Relaxed structures: amorphous SiO2/HfO2 with an oxide layer of 50% Ti and 50% Y

Each slab has the added oxide between SiO2 below and HfO2 above. Learned potentials melted, quenched and relaxed it. DFT then relaxed only its middle, for up to 12 steps.

A slab (Hf24O110Si24Ti4Y4), relaxed in r2SCAN:
166
Lattice="10.5 0 0 0 10.5 0 0 0 29" pbc="T T F"
O 1.498 8.148 5.167
O 4.139 8.991 5.297
O 9.318 9.075 5.269
O 6.758 9.815 5.537
O 3.448 6.298 5.587
Si 2.994 7.885 5.77
Si 0.307 8.926 5.958
O 0.81 10.486 6.062
Si 5.265 9.789 6.223
Si 8.231 9.89 6.195
O 5.073 0.924 6.397
O 8.931 0.849 6.587
O 4.364 3.748 6.628
O 0.397 2.699 6.839
Si 3.603 5.219 6.848
Si 0.012 1.104 6.95
Si 4.455 2.186 7.234
O 2.082 4.79 7.278
O 2.952 1.601 7.433
O 2.825 8.132 7.378
O 10.45 8.149 7.377
O 5.263 8.869 7.6
O 8.076 9.159 7.628
Si 1.056 3.74 7.948
O 4.382 6.175 7.956
O 8.307 6.559 8.048
Si 4.171 7.804 8.236
Si 9.045 8.014 8.206
O 0.596 0.721 8.448
O 5.297 2.321 8.633
O 6.665 4.502 8.749
Si 2.056 1.378 8.766
O 10.365 4.466 8.755
O 1.812 2.945 9.164
Si 7.561 5.738 9.259
Si 6.115 3.26 9.625
O 3.816 8.044 9.779
O 9.223 8.372 9.804
O 2.653 0.567 10.006
O 6.59 6.746 10.029
O 9.674 2.499 10.184
Si 9.903 4.074 10.221
O 7.133 2.229 10.28
O 8.594 5.057 10.409
O 5.256 4.031 10.768
O 8.709 0.27 11.036
Si 8.477 1.858 11.108
Si 8.684 9.167 11.148
Si 3.76 8.19 11.387
Si 3.21 0.618 11.529
O 7.149 8.746 11.476
O 4.245 1.835 11.608
O 0.269 4.473 11.56
Si 6.508 7.256 11.583
O 3.956 9.733 11.784
Si 4.343 3.4 11.921
O 2.901 4.146 11.869
O 4.957 7.341 12.019
O 2.373 7.672 12.073
O 9.562 8.742 12.444
O 8.502 2.675 12.467
O 2.069 0.851 12.649
Si 1.51 4.308 12.633
O 7.227 6.25 12.561
Y 8.62 4.771 12.993
O 4.971 3.553 13.376
O 1.388 5.674 13.492
Si 2.005 7.22 13.591
O 1.222 3.104 13.664
Si 1.663 1.555 14.057
Ti 9.381 8.335 14.229
O 5.281 0.548 14.353
O 0.846 7.966 14.417
O 9.18 6.549 14.452
O 7.474 8.556 14.522
O 7.305 4.278 14.578
O 3.289 7.226 14.567
O 0.43 0.803 14.72
Si 5.772 3.897 14.709
Ti 6.758 10.18 15.035
O 8.087 0.837 15.076
O 2.868 1.616 15.162
O 5.192 5.273 15.331
Y 7.239 6.328 15.793
Ti 4.541 1.204 15.892
O 5.529 2.794 15.873
Y 0.348 6.097 16.02
O 9.546 9.043 16.027
O 2.331 5.245 16.112
Ti 3.855 6.331 16.074
Hf 9.692 0.624 16.252
O 5.417 7.557 16.258
O 9.088 4.945 16.389
O 5.823 10.377 16.657
O 10.38 2.226 17.4
O 4.087 2.118 17.711
O 3.467 7.426 17.736
O 8.265 0.08 17.753
Y 2.235 3.587 17.797
O 0.421 7.515 17.811
O 7.412 2.542 17.945
O 4.117 4.881 17.864
O 7.063 5.113 17.855
O 7.429 7.85 17.852
Hf 5.355 8.679 17.898
O 3.635 9.972 17.882
O 0.469 10.159 17.903
Hf 9.053 3.779 18.014
O 0.443 4.822 18.025
Hf 9.191 8.79 18.218
Hf 5.662 3.519 18.263
Hf 2.02 8.796 18.393
Hf 3.91 0.894 19.399
Hf 7.481 1.027 19.405
O 2.085 2.002 19.359
Hf 0.327 1.037 19.467
Hf 3.806 6.108 19.477
Hf 0.386 6.153 19.509
Hf 7.304 6.318 19.455
O 5.484 7.332 19.469
O 5.717 10.058 19.636
O 5.62 2.089 19.712
O 9.189 2.138 19.731
O 9.149 7.312 19.658
O 9.027 4.835 19.805
O 2.079 7.354 19.811
O 2.208 4.791 19.866
O 5.623 4.795 19.941
O 9.195 10 19.938
O 2.124 10.04 19.956
O 0.393 0.681 21.559
O 3.878 0.674 21.553
O 7.398 0.676 21.558
O 0.395 5.931 21.554
O 3.894 5.927 21.557
O 7.376 5.929 21.558
O 3.887 3.397 21.74
O 7.383 3.403 21.746
O 3.891 8.65 21.748
O 0.393 8.654 21.746
O 0.388 3.408 21.756
O 7.395 8.654 21.756
Hf 2.141 4.521 22.037
Hf 5.633 4.523 22.041
Hf 9.136 4.519 22.039
Hf 2.142 9.771 22.039
Hf 5.641 9.765 22.038
Hf 9.145 9.772 22.045
Hf 0.389 1.935 23.142
Hf 3.885 1.934 23.134
Hf 7.386 1.937 23.137
Hf 0.393 7.187 23.137
Hf 3.89 7.183 23.141
Hf 7.389 7.183 23.143
O 2.137 0.643 23.514
O 5.636 0.643 23.501
O 9.143 0.644 23.516
O 2.143 5.893 23.508
O 5.635 5.891 23.519
O 9.138 5.893 23.505
O 2.143 3.085 23.565
O 5.633 3.083 23.565
O 9.131 3.084 23.564
O 2.14 8.335 23.567
O 5.64 8.333 23.568
O 9.145 8.333 23.568

A slab (Hf24O110Si24Ti4Y4), relaxed in r2SCAN:
166
Lattice="10.5 0 0 0 10.5 0 0 0 29" pbc="T T F"
O 9.98 6.447 5.151
O 8.835 9.25 5.171
O 1.002 4.284 5.497
O 8.344 1.584 5.578
Si 9.176 7.733 5.789
O 3.7 4.014 5.914
O 8.813 4.104 5.892
O 5.351 8.254 5.945
O 4.013 0.08 5.952
O 2.123 1.965 6.017
Si 10.143 5.045 5.991
O 7.734 7.048 5.981
Si 8.335 0.041 6.1
O 6.27 3.27 6.162
Si 2.203 3.553 6.322
Si 7.845 2.907 6.413
O 1.362 9.98 6.376
O 6.756 10.362 6.439
O 5.545 5.747 6.532
Si 2.582 0.539 6.604
Si 5.262 9.753 6.568
Si 5.084 4.227 6.73
Si 6.294 7.138 6.662
O 10.095 8.07 7.086
O 9.394 0.018 7.355
Si 0.196 9.522 7.441
O 10.331 5.324 7.593
O 1.98 3.914 7.91
O 7.871 2.614 8.028
O 2.798 0.661 8.204
O 6.611 7.559 8.209
O 4.989 9.603 8.155
O 4.756 4.007 8.3
Si 0.583 4.335 8.64
O 10.26 2.956 8.813
O 0.914 9.46 8.89
Si 5.664 8.507 9.139
Si 8.757 2.871 9.377
Si 2.005 0.027 9.459
O 4.457 7.562 9.689
Si 4.493 3.696 9.878
O 8.309 4.309 10.043
O 0.761 5.159 9.993
O 6.63 8.966 10.323
O 1.361 1.184 10.458
O 3.612 2.492 10.494
O 5.959 3.467 10.524
O 3.919 5.085 10.498
O 3.243 10.271 10.516
O 8.826 1.788 10.581
O 6.356 6.109 10.835
Si 4.719 6.445 10.81
Si 7.021 4.589 10.987
O 9.489 6.916 11.148
Si 2.844 1.251 11.209
Si 0.311 5.976 11.321
Hf 8.018 8.23 11.518
O 1.578 6.97 11.631
O 8.595 10.07 11.939
Si 8.833 1.175 12.079
O 4.238 7.024 12.244
O 0.166 4.81 12.46
O 7.271 4.487 12.556
Si 2.698 7.409 12.695
O 2.897 1.114 12.815
O 7.515 1.763 12.858
O 2.581 8.985 12.998
O 5.037 10.136 13.033
O 9.96 1.385 13.258
O 7.214 8.093 13.255
Si 3.525 10.23 13.481
Ti 7.342 3.363 14.008
Si 10.175 4.888 14.02
O 2.493 6.578 14.043
Y 6.88 10.397 13.977
O 9.612 6.375 14.15
O 9.061 3.752 14.408
O 9.201 9.854 14.681
Si 9.799 0.866 14.849
Y 6.317 6.915 14.847
O 6.038 2.236 14.96
O 0.907 4.574 15.077
O 6.469 4.715 15.058
O 3.454 10.143 15.141
O 3.644 4.431 15.442
Y 9.798 7.951 15.475
O 6.023 9.139 15.536
O 0.682 1.048 15.617
Ti 2.295 5.651 15.552
O 8.569 1.442 15.878
O 4.43 7.233 16.134
Hf 5.239 3.611 16.175
O 7.933 7.066 16.248
O 1.147 7.087 16.293
Ti 4.45 9.15 16.296
Y 1.152 1.988 17.43
O 5.756 5.088 17.627
O 3.357 2.932 17.753
O 9.726 3.206 17.777
O 2.674 5.612 17.777
O 5.025 10.289 17.751
Hf 8.324 1.762 17.877
O 6.161 2.472 17.908
O 9.724 8.358 17.879
O 2.949 8.244 17.979
O 9.871 5.874 18.084
Hf 4.485 6.709 18.207
Hf 8.109 6.952 18.191
O 6.202 7.848 18.166
Hf 1.082 7.001 18.268
O 10.087 0.717 18.434
O 2.591 0.648 18.488
Ti 4.343 1.466 18.577
O 7.734 0.09 18.962
Hf 6.233 4.086 19.388
Hf 2.763 4.26 19.431
Hf 9.82 4.344 19.421
O 7.831 5.365 19.444
Hf 6.15 9.44 19.434
Hf 9.592 9.602 19.423
Hf 2.941 9.504 19.524
O 8.045 2.869 19.813
O 1.083 3.001 19.77
O 4.489 5.372 19.758
O 1.141 5.552 19.772
O 1.018 8.567 19.808
O 4.484 8.128 19.95
O 8.03 8.242 19.924
O 4.506 2.835 19.952
O 4.598 0.263 20.053
O 2.763 4.083 21.564
O 6.268 4.087 21.567
O 9.765 4.084 21.561
O 2.779 9.337 21.572
O 6.274 9.338 21.577
O 9.77 9.334 21.573
O 2.769 1.561 21.762
O 6.27 1.564 21.768
O 9.77 1.56 21.755
O 2.769 6.813 21.759
O 6.269 6.814 21.766
O 9.77 6.813 21.76
Hf 1.019 2.678 22.046
Hf 8.021 2.679 22.049
Hf 4.519 2.679 22.053
Hf 1.02 7.929 22.054
Hf 4.521 7.93 22.058
Hf 8.021 7.932 22.059
Hf 2.766 5.343 23.146
Hf 9.767 5.342 23.144
Hf 2.771 0.095 23.153
Hf 6.271 0.096 23.158
Hf 9.772 0.097 23.151
Hf 6.268 5.344 23.151
O 1.016 4.053 23.514
O 4.517 4.053 23.52
O 8.018 4.055 23.518
O 1.023 9.304 23.523
O 4.521 9.306 23.528
O 8.021 9.306 23.531
O 1.018 1.246 23.577
O 4.518 1.246 23.582
O 8.025 1.247 23.579
O 1.018 6.493 23.575
O 4.515 6.493 23.581
O 8.02 6.494 23.579

A slab (Hf24O110Si24Ti4Y4), relaxed in r2SCAN:
166
Lattice="10.5 0 0 0 10.5 0 0 0 29" pbc="T T F"
O 6.786 10.088 5.18
O 1.712 0.873 5.308
O 9.535 0.22 5.385
O 4.285 0.281 5.373
O 4.627 8.132 5.439
O 7.779 2.079 5.739
O 3.583 2.873 5.732
O 4.343 5.45 5.687
O 2.183 6.984 5.754
Si 5.308 9.598 5.79
Si 8.001 0.454 5.918
Si 3.167 1.306 5.941
Si 0.483 0.132 6.12
O 9.868 6.897 6.064
Si 3.774 6.914 6.151
O 8.024 4.979 6.331
O 0.832 9.074 6.393
Si 4.42 4.039 6.514
Si 0.841 7.464 6.542
Si 7.532 3.424 6.663
O 5.934 3.531 6.721
Si 8.569 6.41 6.953
O 7.524 7.674 7.195
O 5.565 9.463 7.387
O 7.997 10.326 7.447
O 3.092 1.121 7.546
O 0.487 0.898 7.566
O 3.866 6.94 7.795
Si 7.041 9.083 7.949
O 8.294 2.97 8.014
O 3.903 4.361 8.029
O 1.005 6.893 8.066
Si 1.804 0.98 8.511
O 9.058 6.115 8.464
Si 3.947 5.738 8.902
O 0.483 4.483 9.041
Si 0.041 6.041 9.097
O 1.944 2.391 9.355
Si 7.785 2.679 9.549
O 7.101 9.074 9.539
O 2.007 10.29 9.558
O 4.651 10.06 9.824
O 6.222 2.551 9.916
Si 1.707 3.895 9.902
O 2.786 5.161 9.941
O 5.159 6.167 9.862
O 8.548 1.328 10.163
O 8.414 3.945 10.341
Si 5.969 9.539 10.585
Si 3.207 9.949 10.59
O 0.091 6.483 10.669
O 7.329 6.243 11.215
Si 5.761 6.668 11.291
O 2.957 8.534 11.289
O 6.51 0.303 11.521
O 1.427 3.65 11.496
O 5.664 8.27 11.483
Si 8.16 0.629 11.559
Si 7.924 4.787 11.599
Y 5.037 2.166 11.715
O 3.476 0.48 11.869
O 8.749 9.674 11.882
Si 10.329 6.223 12.265
O 6.766 3.968 12.404
O 9.249 5.026 12.498
O 5.077 6.056 12.589
O 0.931 9.932 12.661
O 8.495 1.597 12.822
O 3.874 3.781 12.893
O 9.719 7.541 12.933
Ti 2.086 4.14 13.102
O 1.122 5.785 13.174
Hf 2.615 9.238 13.158
Si 8.77 8.788 13.255
O 7.252 8.336 13.672
O 5.749 2.348 13.912
Hf 5.495 4.681 13.942
Y 0.334 0.8 14.097
Ti 7.512 2.423 14.238
O 1.426 2.832 14.239
O 2.535 7.728 14.517
O 9.367 9.628 14.514
O 7.546 4.136 14.8
O 2.292 10.448 14.846
Si 6.213 8.161 14.94
O 4.844 9.043 14.895
O 2.763 4.904 15.139
O 5.772 6.519 15.062
O 9.151 1.863 15.42
Hf 1.392 6.572 15.73
O 9.913 6.586 15.704
O 3.645 2.136 15.825
Ti 2.246 3.377 15.92
O 6.794 1.503 16.008
O 5.311 4.284 16.165
Hf 3.119 9.176 16.167
O 7.064 8.336 16.291
O 0.544 4.111 16.517
Y 8.891 4.832 16.451
Y 9.292 8.578 16.504
Ti 5.21 2.475 16.569
O 1.25 8.412 16.56
Si 8.268 1.529 16.751
Hf 5.554 6.119 17.123
O 8.638 0.172 17.523
O 4.145 7.54 17.503
O 8.245 2.906 17.621
O 7.407 6.112 17.738
O 3.111 10.337 17.743
O 1.866 6.148 17.757
O 2.632 3.354 17.854
O 5.186 2.422 18.358
Hf 0.964 4.364 18.545
O 9.473 8.16 18.599
O 9.672 5.254 18.654
O 4.669 5.273 18.814
Hf 3.186 6.689 19.151
O 0.296 10.413 19.283
O 0.063 2.837 19.354
Hf 2.207 10.303 19.435
Hf 3.813 3.276 19.507
Hf 8.392 6.697 19.474
Hf 8.902 10.039 19.537
Hf 8.688 3.194 19.621
O 7.944 1.367 20.019
O 2.364 4.891 20.019
O 2.479 8.377 20.005
O 2.715 1.635 20.06
O 7.618 4.868 20.135
O 7.578 8.482 20.106
O 3.713 3.202 21.707
O 8.964 3.198 21.703
O 3.714 6.7 21.706
O 8.963 6.697 21.704
O 3.713 10.199 21.706
O 8.962 10.196 21.704
O 1.185 3.198 21.903
O 6.436 3.197 21.901
O 1.185 6.699 21.901
O 6.434 6.697 21.899
O 1.185 10.2 21.902
O 6.434 10.198 21.9
Hf 2.297 1.449 22.19
Hf 7.547 1.447 22.186
Hf 7.548 4.947 22.186
Hf 2.298 4.951 22.19
Hf 2.299 8.45 22.189
Hf 7.547 8.448 22.187
Hf 4.962 3.198 23.291
Hf 10.21 3.197 23.29
Hf 4.961 6.697 23.29
Hf 10.21 6.697 23.29
Hf 4.962 10.197 23.291
Hf 10.212 10.197 23.291
O 0.856 1.447 23.714
O 6.106 1.447 23.713
O 3.664 1.451 23.664
O 8.913 1.45 23.662
O 0.855 4.948 23.712
O 6.106 4.947 23.712
O 8.914 4.949 23.663
O 3.664 4.954 23.666
O 0.856 8.448 23.714
O 6.107 8.447 23.71
O 8.914 8.448 23.662
O 3.664 8.45 23.665

A slab (Hf24O110Si24Ti4Y4), relaxed in r2SCAN:
166
Lattice="10.5 0 0 0 10.5 0 0 0 29" pbc="T T F"
O 10.209 9.089 5.295
O 7.659 10.104 5.285
O 9.969 1.146 5.383
O 5.818 1.536 5.4
O 5.078 9.391 5.36
O 4.571 6.675 5.476
O 2.568 8.235 5.495
O 1.618 2.688 5.646
O 4.926 4.071 5.847
Si 9.177 10.267 5.816
Si 6.171 0 5.861
O 2.42 5.132 5.887
Si 4.148 8.184 5.95
O 7.561 3.459 6.035
Si 1.2 8.951 6.009
O 1.77 10.483 6.021
Si 0.911 1.338 6.152
Si 6.017 2.934 6.239
Si 4.015 5.354 6.264
Si 1.333 4.062 6.48
O 10.188 4.301 6.487
Si 8.727 3.839 7.124
O 0.701 8.116 7.313
O 6.209 0.022 7.491
O 9.097 10.41 7.456
O 4.386 8.223 7.572
O 0.667 1.459 7.751
O 5.759 2.565 7.81
O 4.184 5.686 7.873
O 1.819 3.884 8.002
O 8.077 5.046 7.985
O 8.884 2.545 8.097
Si 9.695 1.157 8.341
Si 5.887 1.155 8.601
Si 4.749 7.035 8.633
O 2.346 6.829 8.795
O 6.361 6.863 8.843
Si 0.97 7.788 8.848
Si 1.602 5.328 9.033
O 0.179 6.266 9.075
Si 7.485 5.803 9.298
O 4.5 0.85 9.396
O 7.043 1.126 9.703
O 9.607 0.855 9.931
O 1.106 8.991 9.898
O 4.302 6.903 10.174
O 6.891 4.69 10.32
O 8.407 6.744 10.264
O 1.929 4.648 10.458
O 8.184 9.296 10.462
Si 8.182 0.388 10.56
Si 4.007 0.328 10.838
O 3.672 9.201 10.911
O 2.399 0.634 11.132
Si 2.033 9.497 11.183
Si 7.98 7.923 11.284
O 6.441 7.875 11.803
Si 6.636 4.588 11.924
Ti 4.818 7.047 11.868
O 5.14 0.67 11.958
Si 1.437 4.707 12.004
O 10.42 5.306 12.037
O 7.876 0.802 12.102
O 6.419 3.015 12.171
O 5.287 5.366 12.388
O 1.404 8.916 12.526
Si 6.45 1.479 12.593
O 1.322 3.162 12.55
O 8.972 7.89 12.584
O 7.814 5.277 12.807
O 2.297 5.847 12.788
Ti 9.412 6.058 13.276
O 3.997 7.897 13.263
Si 0.853 2.417 13.944
Y 10.117 9.408 13.938
Ti 2.265 7.335 14.005
O 6.287 1.305 14.156
O 1.148 0.798 14.269
O 9.787 2.542 14.278
O 0.326 7.373 14.407
Y 5.118 9.365 14.603
O 7.303 9.356 14.701
O 9.672 5.229 14.862
O 1.79 3.169 15.013
O 7.066 3.67 15.242
O 2.682 8.969 15.182
O 4.224 0.814 15.445
O 2.663 6.248 15.402
Ti 5.618 2.436 15.56
Hf 8.932 3.488 15.866
O 4.555 3.961 15.87
O 4.988 7.626 15.943
Hf 2.424 0.5 15.973
O 8.027 7.222 16.035
O 9.556 9.162 16.041
Y 6.31 5.73 16.061
Si 7.944 8.868 16.094
Hf 2.598 4.328 16.367
Hf 10.055 6.673 16.471
Hf 3.19 7.749 17.009
O 6.277 1.905 17.064
O 0.726 4.952 17.051
O 8.533 5.062 17.076
O 2.542 2.196 17.293
O 1.11 7.711 17.305
O 9.109 2.299 17.446
O 7.066 9.304 17.388
O 2.494 9.766 17.562
O 3.061 5.744 17.878
O 6.269 5.491 18.139
O 9.777 6.669 18.64
O 4.574 7.964 18.642
O 10.265 0.252 19.015
Hf 8.164 5.476 18.996
Hf 1.081 9.281 19.035
O 4.822 0.605 19.123
Hf 6.216 2.036 19.054
Hf 0.983 5.521 19.064
Hf 6.117 9.078 19.118
Hf 3.165 2 19.172
O 4.689 3.346 19.182
Hf 9.447 2.059 19.346
O 9.955 4.109 19.42
Y 4.588 5.627 19.411
O 7.526 0.58 19.684
O 7.531 3.557 19.684
O 2.179 3.846 19.691
O 1.889 7.357 19.743
O 7.24 7.409 19.699
O 2.2 0.334 19.787
O 0.747 2.099 21.318
O 5.998 2.101 21.322
O 0.752 5.602 21.321
O 6.001 5.599 21.322
O 0.75 9.103 21.321
O 6 9.102 21.323
O 3.275 2.101 21.52
O 8.526 2.1 21.518
O 3.279 5.599 21.519
O 8.528 5.6 21.516
O 3.278 9.101 21.519
O 8.527 9.1 21.525
Hf 2.165 0.349 21.804
Hf 7.415 0.35 21.808
Hf 7.414 3.85 21.805
Hf 2.165 3.85 21.805
Hf 2.167 7.35 21.805
Hf 7.416 7.35 21.807
Hf 4.75 2.1 22.91
Hf 10.002 2.099 22.906
Hf 4.753 5.598 22.908
Hf 10.001 5.599 22.906
Hf 4.752 9.1 22.908
Hf 10.005 9.099 22.909
O 0.8 0.351 23.278
O 3.607 0.35 23.331
O 6.048 0.352 23.28
O 8.859 0.352 23.333
O 0.797 3.849 23.276
O 6.048 3.849 23.279
O 8.857 3.85 23.329
O 3.606 3.85 23.334
O 6.049 7.348 23.279
O 8.858 7.347 23.333
O 0.799 7.351 23.277
O 3.608 7.351 23.33

A slab (Hf24O110Si24Ti4Y4), relaxed in r2SCAN:
166
Lattice="10.5 0 0 0 10.5 0 0 0 30" pbc="T T F"
O 7.376 3.233 5.397
O 6.539 0.26 5.805
Si 7.037 1.801 6.182
O 9.09 5.178 6.298
Si 7.638 4.477 6.438
O 6.461 5.6 6.351
O 8.537 1.467 6.71
O 4.227 7.091 6.811
O 10.352 9.984 6.767
O 5.668 2.308 6.922
O 6.605 8.215 6.87
O 0.634 2.072 6.99
O 10.481 7.232 7.026
Si 6.073 9.755 7.022
Si 5.798 6.813 7.18
O 4.453 9.65 7.159
Si 9.944 0.983 7.297
O 2.06 8.692 7.292
O 3.15 3.108 7.387
O 0.946 4.693 7.399
Si 10.15 5.696 7.423
Si 0.469 8.68 7.543
Si 3.575 8.362 7.629
Si 1.544 3.213 7.728
O 7.687 3.846 7.936
Si 4.573 2.698 8.048
O 6.627 10.364 8.438
O 5.784 6.479 8.788
O 9.738 0.863 8.897
O 9.519 5.755 8.916
O 4.537 1.378 9.004
O 5.279 3.87 8.963
O 0.088 8.867 9.125
O 3.736 7.984 9.218
O 1.504 2.949 9.316
Si 6.876 3.673 9.321
Si 5.978 0.838 9.569
O 6.987 2.102 9.787
Si 4.703 6.913 9.93
Si 10.358 10.266 9.888
O 1.321 0.372 10.3
O 7.099 4.654 10.536
O 3.787 5.719 10.512
Si 1.547 1.979 10.602
Si 10.034 5.922 10.582
O 5.742 0.024 10.908
O 1.134 5.681 10.921
O 9.468 7.362 11.059
O 5.418 7.813 11.086
O 9.435 9.98 11.163
O 2.943 1.721 11.462
O 0.415 2.447 11.584
O 9.218 4.987 11.704
Si 2.628 5.553 11.685
Si 5.355 9.283 11.804
Si 7.571 5.027 12.041
Si 9.861 8.619 12.009
O 0.908 8.671 12.287
O 2.824 4.054 12.367
O 5.157 2.694 12.547
O 3.979 9.345 12.59
O 7.639 1.307 12.702
Si 3.536 2.641 12.705
O 6.662 6.116 12.703
Y 2.045 10.322 12.838
O 3.045 6.535 12.86
O 6.412 9.07 13.026
Y 9.481 2.454 13.061
O 7.512 3.739 13.076
Si 6.592 2.374 13.218
O 9.032 8.725 13.386
Y 4.913 7.161 13.636
O 0.248 0.975 14.111
O 3.178 1.803 14.051
Si 7.629 8.956 14.091
O 6.398 2.092 14.842
O 7.257 7.625 14.906
O 2.28 9.882 14.947
O 7.601 10.214 15.121
O 9.768 3.119 15.303
Si 6.437 0.68 15.695
O 4.261 7.721 15.655
O 5.044 10.379 15.716
Ti 3.177 0.539 15.751
Ti 0.272 1.672 15.758
O 7.122 4.841 15.782
Ti 7.616 6.435 16.273
O 1.947 1.648 16.766
Y 8.019 3.172 16.789
O 9.542 1.066 16.922
O 9.23 6.152 17.124
Ti 4.518 8.637 17.104
O 6.755 1.307 17.151
O 6.301 7.148 17.348
O 3.186 9.987 17.408
O 7.263 4.415 18.54
O 4.092 7.446 18.593
O 5.312 9.629 18.63
O 0.866 10.016 18.745
O 1.038 4.831 18.826
O 1.034 7.345 18.769
Hf 9.606 0.525 18.889
Hf 2.412 0.956 18.85
O 4.408 1.731 18.851
O 4.296 4.84 18.897
O 7.962 9.806 18.894
Hf 6.004 6.115 19.047
Hf 9.87 6.187 18.998
Hf 6.292 0.815 19.151
O 0.526 2.008 19.234
O 8.239 2.02 19.236
Hf 2.636 6.149 19.271
O 7.942 6.748 19.411
Hf 4.394 3.349 20.297
Hf 7.691 3.625 20.343
Hf 0.981 8.759 20.329
Hf 4.438 8.815 20.321
O 2.634 2.371 20.432
Hf 0.992 3.567 20.368
Hf 7.895 8.515 20.424
O 5.97 7.543 20.536
O 6.13 2.324 20.593
O 9.596 4.599 20.61
O 9.807 7.618 20.565
O 2.748 10.167 20.573
O 2.705 7.581 20.702
O 6.101 4.859 20.837
O 9.719 10.168 20.83
O 2.628 4.861 20.866
O 6.156 10.113 20.879
O 0.906 3.713 22.477
O 4.4 3.714 22.476
O 7.903 3.718 22.471
O 0.901 8.964 22.474
O 4.409 8.965 22.472
O 7.899 8.966 22.474
O 0.902 0.989 22.674
O 4.405 0.989 22.668
O 7.903 0.994 22.659
O 0.905 6.239 22.669
O 4.403 6.241 22.666
O 7.902 6.242 22.667
Hf 2.654 5.124 22.962
Hf 6.152 5.126 22.957
Hf 9.653 5.127 22.957
Hf 2.652 10.376 22.957
Hf 6.155 10.374 22.956
Hf 9.65 10.376 22.958
Hf 0.903 2.462 24.061
Hf 4.405 2.458 24.059
Hf 7.903 2.46 24.053
Hf 0.903 7.71 24.057
Hf 4.404 7.71 24.057
Hf 7.902 7.711 24.058
O 2.652 3.752 24.436
O 6.152 3.751 24.427
O 9.651 3.754 24.428
O 2.653 9.003 24.426
O 6.152 9.002 24.433
O 9.648 9.003 24.43
O 2.655 1.311 24.485
O 6.157 1.309 24.482
O 9.648 1.312 24.484
O 2.655 6.562 24.485
O 6.152 6.56 24.484
O 9.653 6.562 24.483
